Relaxed structures: I41/amd HfSiO4(110) on Fm-3m Na2Te(110)

4 cells of HfSiO4(110) on 3 of Na2Te(110), with [1-10] along [1-1-2]; the film is strained by +4.9% and −4.6% in the plane and +0.6% along its normal. The learned potential PET-MAD placed the film on the substrate, for up to three pairs of terminations. DFT then relaxed up to 6 Å on each side of the interface, with the rest of the substrate held and the rest of the film rigid, and the same atoms of each slab alone.

The strained slab of I41/amd HfSiO4(110) alone (32 Hf, 128 O and 32 Si atoms), relaxed in r2SCAN+rVV10:
192
Lattice="5.1078 7.2235 0 -10.2155 7.2235 0 0 0 32" pbc="T T F"
O 1.857 3.953 6.894
O -1.665 5.121 6.946
O 3.441 6.931 6.947
O -3.25 7.562 6.893
O -6.771 8.736 6.947
O 1.854 9.372 6.896
O -1.67 10.537 6.944
O -3.251 12.982 6.895
Si -2.515 6.322 7.708
Si 2.59 8.131 7.709
Si -7.623 9.936 7.709
Si -2.517 11.74 7.708
Hf 0.102 4.454 7.893
Hf -5.005 8.065 7.892
Hf 0.097 9.876 7.894
Hf -5.008 13.485 7.893
O 1.136 2.519 8.583
O -3.97 6.13 8.584
O 1.135 7.938 8.585
O -3.97 11.549 8.586
O -1.302 1.157 8.794
O -6.405 4.764 8.79
O -1.301 6.574 8.793
O -6.412 10.189 8.796
O -3.909 3.566 9.295
O 1.2 5.371 9.293
O -9.016 7.178 9.293
O -3.909 8.983 9.292
O -1.11 3.723 9.356
O -6.218 7.332 9.354
O -1.112 9.14 9.356
O -6.218 12.753 9.356
Hf -0.019 1.845 10.176
Si -2.526 3.664 10.186
Hf -5.126 5.456 10.176
Si 2.582 5.47 10.186
Si -7.634 7.276 10.185
Hf -0.019 7.263 10.176
Si -2.527 9.081 10.186
Hf -5.127 10.875 10.176
O -2.983 4.98 11.025
O 2.124 6.786 11.025
O -8.09 8.591 11.024
O -2.984 10.397 11.025
O -2.131 2.385 11.103
O -7.239 5.994 11.1
O -2.132 7.801 11.102
O -7.239 11.415 11.104
O -0.428 0.444 11.636
O 0.427 3.246 11.642
O -5.536 4.056 11.637
O -0.428 5.862 11.636
O -4.681 6.858 11.642
O 0.427 8.664 11.642
O -5.536 9.474 11.637
O -4.681 12.275 11.643
Si -0.008 4.556 12.516
Hf -2.562 6.361 12.526
Si -5.116 8.168 12.516
Hf 2.546 8.167 12.526
Hf -7.67 9.973 12.526
Si -0.008 9.974 12.516
Hf -2.562 11.779 12.526
Si -5.116 13.585 12.516
O -3.749 2.757 13.403
O -1.377 4.548 13.4
O 1.359 4.563 13.403
O -8.857 6.369 13.403
O 3.731 6.354 13.4
O -6.484 8.16 13.4
O -3.749 8.175 13.403
O -1.377 9.966 13.4
O -1.377 1.839 13.97
O -6.485 5.451 13.97
O -3.749 5.465 13.968
O -1.377 7.257 13.97
O 1.358 7.271 13.968
O -8.857 9.077 13.968
O -6.485 10.868 13.97
O -3.749 10.883 13.968
Hf -2.561 3.654 14.845
Hf 2.546 5.46 14.845
Hf -7.669 7.265 14.845
Hf -2.561 9.071 14.845
Si -0.009 1.846 14.855
Si -5.117 5.458 14.855
Si -0.009 7.263 14.855
Si -5.116 10.875 14.855
O -0.429 3.162 15.724
O -4.695 4.142 15.723
O 0.412 5.947 15.723
O -5.537 6.774 15.724
O -9.803 7.753 15.723
O -0.429 8.58 15.724
O -4.695 9.559 15.723
O -5.537 12.192 15.724
O -2.982 2.262 16.311
O 2.125 4.068 16.311
O -2.141 5.046 16.309
O -8.09 5.874 16.311
O 2.967 6.852 16.309
O -2.982 7.679 16.311
O -7.249 8.658 16.309
O -2.141 10.463 16.309
Hf -0.008 4.555 17.189
Si -2.562 6.362 17.179
Hf -5.116 8.167 17.189
Si 2.546 8.168 17.179
Si -7.67 9.974 17.179
Hf -0.008 9.973 17.189
Si -2.562 11.78 17.179
Hf -5.116 13.585 17.189
O -1.195 0.951 18.065
O 1.177 2.743 18.063
O -6.303 4.563 18.065
O -3.931 6.354 18.063
O -1.195 6.369 18.065
O 1.177 8.16 18.063
O -6.303 9.98 18.065
O -3.931 11.772 18.063
O -3.931 3.645 18.633
O -1.195 3.659 18.631
O 1.177 5.451 18.633
O -9.039 7.257 18.633
O -6.303 7.271 18.631
O -3.931 9.063 18.633
O -1.196 9.077 18.631
O -6.303 12.688 18.631
Hf -0.008 1.848 19.508
Si -2.563 3.652 19.518
Hf -5.115 5.46 19.508
Si 2.545 5.458 19.518
Si -7.67 7.263 19.518
Hf -0.008 7.266 19.508
Si -2.563 9.069 19.518
Hf -5.115 10.877 19.508
O -2.133 2.344 20.39
O -2.992 4.958 20.392
O -7.24 5.956 20.39
O 2.116 6.764 20.392
O -2.133 7.762 20.39
O -8.1 8.57 20.392
O -2.992 10.376 20.392
O -7.24 11.373 20.39
O -0.438 0.441 20.977
O 0.42 3.255 20.977
O -5.546 4.052 20.977
O -0.438 5.858 20.977
O -4.688 6.867 20.977
O 0.42 8.672 20.977
O -5.546 9.47 20.977
O -4.688 12.284 20.977
Si -0.006 4.557 21.849
Si -5.114 8.169 21.849
Si -0.006 9.975 21.849
Si -5.114 13.586 21.849
Hf -2.561 6.362 21.864
Hf 2.547 8.168 21.864
Hf -7.669 9.973 21.864
Hf -2.561 11.779 21.864
O -3.714 2.816 22.708
O -1.403 4.495 22.715
O 1.393 4.622 22.708
O 3.705 6.301 22.715
O -8.822 6.428 22.708
O -6.511 8.107 22.715
O -3.715 8.234 22.708
O -1.403 9.913 22.715
O -1.359 1.658 23.354
O 1.343 2.041 23.354
O -6.466 5.269 23.354
O -3.765 5.652 23.354
O -1.359 7.075 23.354
O 1.343 7.458 23.354
O -6.466 10.687 23.354
O -3.765 11.07 23.354
Hf -2.557 3.648 24.134
Hf 2.55 5.454 24.134
Hf -7.665 7.26 24.134
Hf -2.557 9.066 24.134
Si -0.005 1.845 24.336
Si -5.113 5.457 24.336
Si -0.005 7.263 24.336
Si -5.113 10.874 24.336
O -0.791 3.069 25.131
O -4.328 4.227 25.125
O 0.779 6.033 25.125
O -5.899 6.681 25.131
O -9.436 7.839 25.125
O -0.791 8.487 25.131
O -4.329 9.645 25.125
O -5.899 12.099 25.131
